Relaxed structures: Pm-3m Ca3BiN(100) on R-3c AlF3(01-12)

2 cells of Ca3BiN(100) on 2 of AlF3(01-12), with [001] along [01-1-1]; the film is strained by +2.5% and −1.7% in the plane and +0.0% along its normal. The learned potential PET-MAD placed the film on the substrate, for up to three pairs of terminations. DFT then relaxed up to 6 Å on each side of the interface, with the rest of the substrate held and the rest of the film rigid, and the same atoms of each slab alone.

The interface (24 Al, 10 Bi, 30 Ca, 72 F and 10 N atoms), relaxed in r2SCAN+rVV10:
146
Lattice="0 4.9969 0 -9.5902 0 0 0 0 60.48" pbc="T T F"
F -5.279 1.122 7.351
F -0.484 1.122 7.351
F -8.072 2.048 8.731
F -3.277 2.048 8.731
F -8.485 4.502 8.676
F -3.69 4.502 8.676
Al -9.556 0.986 8.932
Al -4.761 0.986 8.932
Al -7.197 3.463 9.281
Al -2.402 3.463 9.281
F -5.74 2.482 9.443
F -0.945 2.482 9.443
F -6.164 4.879 9.394
F -1.369 4.879 9.394
F -9.123 0.884 10.786
F -4.327 0.884 10.786
F -7.738 3.39 10.925
F -2.943 3.39 10.925
F -6.238 1.811 12.227
F -1.443 1.811 12.227
F -5.755 4.304 12.223
F -0.96 4.304 12.223
Al -9.583 0.793 12.546
Al -4.788 0.793 12.546
Al -7.188 3.288 12.625
Al -2.393 3.288 12.625
F -8.634 2.273 12.943
F -3.839 2.273 12.943
F -8.149 4.771 12.943
F -3.354 4.771 12.943
F -5.28 0.692 14.322
F -0.484 0.692 14.322
F -6.708 3.191 14.322
F -1.913 3.191 14.322
F -8.149 1.61 15.701
F -3.354 1.61 15.701
F -8.634 4.108 15.701
F -3.839 4.108 15.701
Al -4.795 0.593 16.051
Al 0 0.593 16.051
Al -7.193 3.092 16.051
Al -2.398 3.092 16.051
F -5.752 2.075 16.4
F -0.957 2.075 16.4
F -6.236 4.573 16.4
F -1.441 4.573 16.4
F -9.106 0.494 17.779
F -4.311 0.494 17.779
F -7.677 2.993 17.779
F -2.882 2.993 17.779
F -6.236 1.412 19.158
F -1.441 1.412 19.158
F -5.752 3.911 19.158
F -0.957 3.911 19.158
Al -4.795 0.395 19.508
Al 0 0.395 19.508
Al -7.193 2.894 19.508
Al -2.398 2.894 19.508
F -8.634 1.877 19.857
F -3.839 1.877 19.857
F -8.149 4.376 19.857
F -3.354 4.376 19.857
F -5.28 0.297 21.236
F -0.484 0.297 21.236
F -6.708 2.795 21.236
F -1.913 2.795 21.236
F -8.14 1.213 22.594
F -3.361 1.213 22.633
F -8.65 3.69 22.59
F -3.837 3.712 22.643
Al -9.579 0.193 22.907
Al -4.805 0.194 23.045
Al -7.195 2.698 22.965
Al -2.402 2.689 22.966
F -5.779 1.693 23.336
F -0.934 1.666 23.311
F -6.286 4.185 23.319
F -1.407 4.169 23.331
F -8.997 0.097 24.618
F -4.41 0.102 24.747
F -7.754 2.612 24.744
F -2.796 2.577 24.699
F -6.352 0.942 26.139
F -1.451 0.959 26.112
F -5.814 3.515 26.144
F -0.921 3.514 26.129
Al -0.003 4.996 26.212
Al -7.199 2.465 26.446
Al -2.427 2.502 26.445
F -3.963 1.587 26.69
F -3.325 4.024 26.682
Al -4.858 4.98 26.835
F -8.732 1.4 26.87
F -8.276 3.999 26.921
F -6.835 2.371 28.139
F -2.134 2.373 28.126
N -5.11 4.921 28.649
Ca -4.462 2.491 28.943
Ca -7.241 0.061 29.037
Bi -7.555 2.513 31.358
Ca -4.88 4.975 31.405
Ca -0.509 4.995 31.546
Bi -2.699 2.492 31.622
Ca -5.145 2.492 33.831
Ca -7.509 4.994 33.767
N -5.135 4.992 33.814
N -0.335 4.994 33.831
Ca -0.324 2.495 33.882
Ca -2.752 4.993 33.944
Bi -7.534 2.494 36.29
Bi -2.739 2.494 36.29
Ca -5.136 4.993 36.29
Ca -0.341 4.993 36.29
Ca -5.136 2.494 38.73
Ca -0.341 2.494 38.73
Ca -7.534 4.993 38.73
N -5.136 4.993 38.73
Ca -2.739 4.993 38.73
N -0.341 4.993 38.73
Bi -7.534 2.494 41.169
Bi -2.739 2.494 41.169
Ca -5.136 4.993 41.169
Ca -0.341 4.993 41.169
Ca -5.136 2.494 43.608
Ca -0.341 2.494 43.608
Ca -7.534 4.993 43.608
N -5.136 4.993 43.608
Ca -2.739 4.993 43.608
N -0.341 4.993 43.608
Bi -7.534 2.494 46.048
Bi -2.739 2.494 46.048
Ca -5.136 4.993 46.048
Ca -0.341 4.993 46.048
Ca -7.553 4.991 48.383
N -0.351 4.991 48.44
Ca -5.121 2.495 48.466
Ca -0.35 2.494 48.497
N -5.126 4.992 48.501
Ca -2.712 4.991 48.565
Bi -7.474 2.493 50.743
Ca -5.323 4.992 50.797
Ca -0.041 4.988 50.945
Bi -2.808 2.492 51.086
N -0.383 0 53.23
Ca -2.477 4.99 53.239
Ca -9.479 2.484 53.26

The strained slab of Pm-3m Ca3BiN(100) alone (10 Bi, 30 Ca and 10 N atoms), relaxed in r2SCAN+rVV10:
50
Lattice="0 4.9969 0 -9.5902 0 0 0 0 38.4" pbc="T T F"
Ca -4.775 2.517 7.114
N -5.263 4.988 7.147
Ca -7.357 0.002 7.19
Bi -7.654 2.501 9.302
Ca -4.878 0.008 9.427
Ca -0.573 0.006 9.581
Bi -2.72 2.505 9.601
Ca -7.552 0.005 11.795
N -5.189 0.005 11.904
N -0.38 0.004 11.871
Ca -5.183 2.503 11.869
Ca -0.383 2.503 11.913
Ca -2.802 0.005 11.981
Ca -5.185 0.005 14.323
Ca -0.39 0.005 14.323
Bi -7.583 2.504 14.323
Bi -2.788 2.504 14.323
Ca -7.583 0.005 16.763
N -5.185 0.005 16.763
Ca -2.788 0.005 16.763
N -0.39 0.005 16.763
Ca -5.185 2.504 16.763
Ca -0.39 2.504 16.763
Ca -5.185 0.005 19.202
Ca -0.39 0.005 19.202
Bi -7.583 2.504 19.202
Bi -2.788 2.504 19.202
Ca -7.583 0.005 21.641
N -5.185 0.005 21.641
Ca -2.788 0.005 21.641
N -0.39 0.005 21.641
Ca -5.185 2.504 21.641
Ca -0.39 2.504 21.641
Ca -5.185 0.005 24.081
Ca -0.39 0.005 24.081
Bi -7.583 2.504 24.081
Bi -2.788 2.504 24.081
Ca -7.602 0.004 26.416
N -5.175 0.004 26.534
N -0.4 0.003 26.473
Ca -5.17 2.504 26.499
Ca -0.399 2.504 26.53
Ca -2.761 0.004 26.598
Ca -5.372 0.005 28.83
Bi -7.523 2.502 28.776
Ca -0.09 0 28.979
Bi -2.857 2.501 29.12
Ca -2.526 0.002 31.272
N -0.432 0.009 31.263
Ca -9.528 2.494 31.293

The interface (24 Al, 10 Bi, 30 Ca, 72 F and 10 N atoms), relaxed in r2SCAN+rVV10:
146
Lattice="0 4.9969 0 -9.5902 0 0 0 0 60.48" pbc="T T F"
F -5.279 1.122 7.125
F -0.484 1.122 7.125
F -8.072 2.048 8.506
F -3.277 2.048 8.506
F -8.485 4.502 8.451
F -3.69 4.502 8.451
Al -9.556 0.986 8.707
Al -4.761 0.986 8.707
Al -7.197 3.463 9.056
Al -2.402 3.463 9.056
F -5.74 2.482 9.218
F -0.945 2.482 9.218
F -6.164 4.879 9.169
F -1.369 4.879 9.169
F -9.123 0.884 10.561
F -4.327 0.884 10.561
F -7.738 3.39 10.7
F -2.943 3.39 10.7
F -6.238 1.811 12.002
F -1.443 1.811 12.002
F -5.755 4.304 11.998
F -0.96 4.304 11.998
Al -9.583 0.793 12.321
Al -4.788 0.793 12.321
Al -7.188 3.288 12.4
Al -2.393 3.288 12.4
F -8.634 2.273 12.718
F -3.839 2.273 12.718
F -8.149 4.771 12.718
F -3.354 4.771 12.718
F -5.28 0.692 14.097
F -0.484 0.692 14.097
F -6.708 3.191 14.097
F -1.913 3.191 14.097
F -8.149 1.61 15.476
F -3.354 1.61 15.476
F -8.634 4.108 15.476
F -3.839 4.108 15.476
Al -4.795 0.593 15.825
Al 0 0.593 15.825
Al -7.193 3.092 15.825
Al -2.398 3.092 15.825
F -5.752 2.075 16.175
F -0.957 2.075 16.175
F -6.236 4.573 16.175
F -1.441 4.573 16.175
F -9.106 0.494 17.554
F -4.311 0.494 17.554
F -7.677 2.993 17.554
F -2.882 2.993 17.554
F -6.236 1.412 18.933
F -1.441 1.412 18.933
F -5.752 3.911 18.933
F -0.957 3.911 18.933
Al -4.795 0.395 19.282
Al 0 0.395 19.282
Al -7.193 2.894 19.282
Al -2.398 2.894 19.282
F -8.634 1.877 19.632
F -3.839 1.877 19.632
F -8.149 4.376 19.632
F -3.354 4.376 19.632
F -5.28 0.297 21.011
F -0.484 0.297 21.011
F -6.708 2.795 21.011
F -1.913 2.795 21.011
F -3.339 1.219 22.34
F -3.847 3.687 22.349
F -8.152 1.207 22.42
F -8.627 3.722 22.433
Al -4.77 0.193 22.674
Al -7.189 2.69 22.744
Al -0.012 0.198 22.796
Al -2.401 2.695 22.766
F -5.73 1.669 23.08
F -0.962 1.688 23.11
F -6.201 4.165 23.094
F -1.466 4.186 23.1
F -4.182 0.095 24.349
F -9.16 0.102 24.547
F -7.654 2.572 24.476
F -2.91 2.609 24.513
F -6.249 0.935 25.824
F -5.748 3.551 25.778
F -1.493 1.013 25.888
F -1.023 3.511 25.917
Al -4.753 0.003 25.957
Al -7.157 2.486 26.188
Al -2.449 2.482 26.336
Al -0.088 4.98 26.366
F -3.977 1.443 26.543
F -8.603 1.477 26.625
F -8.158 3.942 26.574
F -3.506 3.992 26.616
F -6.559 2.405 27.84
F -2.173 2.373 27.985
Ca -8.347 2.371 29.154
Bi -0.635 4.87 29.167
Ca -1.146 2.375 31.157
Ca -3.261 4.873 31.353
N -8.039 2.373 31.463
N -3.412 2.373 31.624
Ca -8.254 4.874 31.612
Ca -5.704 2.375 31.678
Ca -8.242 2.373 33.908
Ca -3.277 2.373 33.922
Bi -5.754 4.872 33.883
Bi -0.978 4.871 33.925
N -8.165 2.373 36.345
Ca -5.767 2.373 36.345
N -3.369 2.373 36.345
Ca -0.972 2.373 36.345
Ca -8.165 4.871 36.345
Ca -3.369 4.871 36.345
Ca -8.165 2.373 38.785
Ca -3.369 2.373 38.785
Bi -5.767 4.871 38.785
Bi -0.972 4.871 38.785
N -8.165 2.373 41.224
Ca -5.767 2.373 41.224
N -3.369 2.373 41.224
Ca -0.972 2.373 41.224
Ca -8.165 4.871 41.224
Ca -3.369 4.871 41.224
Ca -8.165 2.373 43.663
Ca -3.369 2.373 43.663
Bi -5.767 4.871 43.663
Bi -0.972 4.871 43.663
N -8.165 2.373 46.103
Ca -5.767 2.373 46.103
N -3.369 2.373 46.103
Ca -0.972 2.373 46.103
Ca -8.165 4.871 46.103
Ca -3.369 4.871 46.103
Ca -8.073 2.368 48.531
Ca -3.449 2.371 48.544
Bi -5.776 4.869 48.486
Bi -0.98 4.87 48.548
Ca -0.916 2.37 50.716
N -8.217 2.365 50.84
Ca -3.494 4.871 50.913
N -3.242 2.37 51.062
Ca -5.927 2.371 51.238
Ca -8.051 4.871 51.164
Ca -3.582 2.375 53.34
Bi -5.512 4.869 53.385

The strained slab of Pm-3m Ca3BiN(100) alone (10 Bi, 30 Ca and 10 N atoms), relaxed in r2SCAN+rVV10:
50
Lattice="0 4.9969 0 -9.5902 0 0 0 0 38.4" pbc="T T F"
Bi -0.835 4.862 7.04
Ca -8.496 2.364 7.055
Ca -1.228 2.364 9.17
N -8.133 2.363 9.335
Ca -3.329 4.864 9.324
Ca -8.385 4.863 9.519
N -3.515 2.361 9.596
Ca -5.802 2.364 9.688
Ca -8.33 2.364 11.89
Ca -3.362 2.364 11.901
Bi -5.861 4.862 11.856
Bi -1.058 4.863 11.918
N -8.252 2.365 14.321
Ca -5.855 2.365 14.321
N -3.457 2.365 14.321
Ca -1.06 2.365 14.321
Ca -8.252 4.863 14.321
Ca -3.457 4.863 14.321
Ca -8.252 2.365 16.761
Ca -3.457 2.365 16.761
Bi -5.855 4.863 16.761
Bi -1.06 4.863 16.761
N -8.252 2.365 19.2
Ca -5.855 2.365 19.2
N -3.457 2.365 19.2
Ca -1.06 2.365 19.2
Ca -8.252 4.863 19.2
Ca -3.457 4.863 19.2
Ca -8.252 2.365 21.639
Ca -3.457 2.365 21.639
Bi -5.855 4.863 21.639
Bi -1.06 4.863 21.639
N -8.252 2.365 24.079
Ca -5.855 2.365 24.079
N -3.457 2.365 24.079
Ca -1.06 2.365 24.079
Ca -8.252 4.863 24.079
Ca -3.457 4.863 24.079
Ca -8.161 2.36 26.508
Ca -3.537 2.363 26.52
Bi -5.864 4.861 26.462
Bi -1.067 4.862 26.524
Ca -1.003 2.362 28.692
N -8.305 2.357 28.816
Ca -3.581 4.863 28.89
N -3.33 2.362 29.038
Ca -8.139 4.863 29.141
Ca -6.015 2.363 29.214
Ca -3.67 2.367 31.316
Bi -5.6 4.861 31.362
